Relaxed structures from a DFT study of a single Cu adatom on Ta(110) with Si in a quarter of its top layer

They can include metastable forms and reference structures, such as a clean host or a free molecule. Learned potentials proposed many of the starting structures, and made any amorphous part.

A clean slab (Si4Ta60), relaxed in r2SCAN+rVV10 with the first 32 atoms held:
64
Lattice="11.4114 0 0 -3.8038 10.7588 0 0 0 22.5" pbc="T T F"
Ta -0.001 0.001 2
Ta 2.852 0.001 2
Ta 5.705 0.001 2
Ta 8.558 0.001 2
Ta -0.952 2.69 2
Ta 1.901 2.69 2
Ta 4.754 2.69 2
Ta 7.607 2.69 2
Ta -1.903 5.38 2
Ta 0.95 5.38 2
Ta 3.803 5.38 2
Ta 6.656 5.38 2
Ta -2.854 8.07 2
Ta -0.001 8.07 2
Ta 2.852 8.07 2
Ta 5.705 8.07 2
Ta 0.95 1.345 4.329
Ta 3.803 1.345 4.329
Ta 6.656 1.345 4.329
Ta 9.509 1.345 4.329
Ta -0.001 4.035 4.329
Ta 2.852 4.035 4.329
Ta 5.705 4.035 4.329
Ta 8.558 4.035 4.329
Ta -0.952 6.725 4.329
Ta 1.901 6.725 4.329
Ta 4.754 6.725 4.329
Ta 7.607 6.725 4.329
Ta -1.903 9.415 4.329
Ta 0.95 9.415 4.329
Ta 3.803 9.415 4.329
Ta 6.656 9.415 4.329
Ta 2.827 0.003 6.647
Ta 8.533 0.003 6.647
Ta -0.941 2.667 6.647
Ta 1.93 2.731 6.576
Ta 4.764 2.667 6.647
Ta 7.635 2.731 6.576
Ta 0.925 5.382 6.647
Ta 6.631 5.382 6.647
Ta -2.843 8.047 6.647
Ta 2.862 8.047 6.647
Ta 0.028 8.11 6.576
Ta 5.734 8.11 6.576
Ta 3.776 5.341 6.719
Ta 9.481 5.341 6.719
Ta 1.874 10.721 6.719
Ta 7.579 10.721 6.719
Ta 3.905 1.264 8.83
Ta 9.611 1.264 8.83
Si 1.068 1.512 8.793
Si 6.774 1.512 8.793
Ta -0.111 4.104 8.83
Ta 5.595 4.104 8.83
Ta 2.003 6.644 8.83
Ta 7.709 6.644 8.83
Si -0.834 6.891 8.793
Si 4.872 6.891 8.793
Ta -2.013 9.484 8.83
Ta 3.693 9.484 8.83
Ta 2.729 3.861 8.939
Ta 8.435 3.861 8.939
Ta 0.827 9.241 8.939
Ta 6.533 9.241 8.939

A clean slab (Si4Ta60), relaxed in PBEsol with the first 32 atoms held:
64
Lattice="11.3674 0 0 -3.7891 10.7173 0 0 0 22.4132" pbc="T T F"
Ta -0.001 0.001 1.992
Ta 2.841 0.001 1.992
Ta 5.683 0.001 1.992
Ta 8.525 0.001 1.992
Ta -0.948 2.68 1.992
Ta 1.894 2.68 1.992
Ta 4.736 2.68 1.992
Ta 7.578 2.68 1.992
Ta -1.895 5.359 1.992
Ta 0.947 5.359 1.992
Ta 3.788 5.359 1.992
Ta 6.63 5.359 1.992
Ta -2.843 8.039 1.992
Ta -0.001 8.039 1.992
Ta 2.841 8.039 1.992
Ta 5.683 8.039 1.992
Ta 0.947 1.34 4.313
Ta 3.788 1.34 4.313
Ta 6.63 1.34 4.313
Ta 9.472 1.34 4.313
Ta -0.001 4.019 4.313
Ta 2.841 4.019 4.313
Ta 5.683 4.019 4.313
Ta 8.525 4.019 4.313
Ta -0.948 6.699 4.313
Ta 1.894 6.699 4.313
Ta 4.736 6.699 4.313
Ta 7.578 6.699 4.313
Ta -1.895 9.378 4.313
Ta 0.947 9.378 4.313
Ta 3.788 9.378 4.313
Ta 6.63 9.378 4.313
Ta 2.816 0.009 6.621
Ta 8.5 0.009 6.621
Ta -0.931 2.659 6.621
Ta 1.923 2.721 6.561
Ta 4.752 2.659 6.621
Ta 7.607 2.721 6.561
Ta 0.922 5.368 6.621
Ta 6.605 5.368 6.621
Ta -2.826 8.018 6.621
Ta 2.858 8.018 6.621
Ta 0.029 8.08 6.561
Ta 5.712 8.08 6.561
Ta 3.761 5.32 6.667
Ta 9.444 5.32 6.667
Ta 1.866 10.679 6.667
Ta 7.55 10.679 6.667
Ta 3.863 1.286 8.794
Ta 9.546 1.286 8.794
Si 1.038 1.47 8.753
Si 6.722 1.47 8.753
Ta -0.077 4.071 8.794
Ta 5.607 4.071 8.794
Ta 1.968 6.644 8.794
Ta 7.652 6.644 8.794
Si -0.856 6.828 8.753
Si 4.827 6.828 8.753
Ta -1.971 9.43 8.794
Ta 3.712 9.43 8.794
Ta 2.751 3.892 8.891
Ta 8.434 3.892 8.891
Ta 0.856 9.25 8.891
Ta 6.54 9.25 8.891

A clean slab (Si4Ta60), relaxed in RPBE with the first 32 atoms held:
64
Lattice="11.5673 0 0 -3.8558 10.9058 0 0 0 22.8073" pbc="T T F"
Ta -0.001 0.001 2.027
Ta 2.891 0.001 2.027
Ta 5.783 0.001 2.027
Ta 8.675 0.001 2.027
Ta -0.965 2.727 2.027
Ta 1.927 2.727 2.027
Ta 4.819 2.727 2.027
Ta 7.711 2.727 2.027
Ta -1.929 5.454 2.027
Ta 0.963 5.454 2.027
Ta 3.855 5.454 2.027
Ta 6.747 5.454 2.027
Ta -2.893 8.18 2.027
Ta -0.001 8.18 2.027
Ta 2.891 8.18 2.027
Ta 5.783 8.18 2.027
Ta 0.963 1.364 4.388
Ta 3.855 1.364 4.388
Ta 6.747 1.364 4.388
Ta 9.639 1.364 4.388
Ta -0.001 4.09 4.388
Ta 2.891 4.09 4.388
Ta 5.783 4.09 4.388
Ta 8.675 4.09 4.388
Ta -0.965 6.817 4.388
Ta 1.927 6.817 4.388
Ta 4.819 6.817 4.388
Ta 7.711 6.817 4.388
Ta -1.929 9.543 4.388
Ta 0.963 9.543 4.388
Ta 3.855 9.543 4.388
Ta 6.747 9.543 4.388
Ta 2.867 0.002 6.738
Ta 8.65 0.002 6.738
Ta -0.955 2.705 6.738
Ta 4.829 2.705 6.738
Ta 1.955 2.766 6.661
Ta 7.739 2.766 6.661
Ta 0.939 5.455 6.738
Ta 6.723 5.455 6.738
Ta -2.883 8.158 6.738
Ta 0.027 8.219 6.661
Ta 2.901 8.158 6.738
Ta 5.811 8.219 6.661
Ta 3.829 5.417 6.818
Ta 9.613 5.417 6.818
Ta 1.901 10.87 6.818
Ta 7.685 10.87 6.818
Ta 3.972 1.281 8.942
Ta 9.755 1.281 8.942
Si 1.092 1.546 8.909
Si 6.875 1.546 8.909
Ta -0.118 4.173 8.942
Ta 5.666 4.173 8.942
Ta 2.044 6.734 8.942
Ta 7.828 6.734 8.942
Si -0.836 6.998 8.909
Si 4.947 6.998 8.909
Ta -2.046 9.626 8.942
Ta 3.738 9.626 8.942
Ta 2.759 3.903 9.038
Ta 8.542 3.903 9.038
Ta 0.831 9.356 9.038
Ta 6.614 9.356 9.038
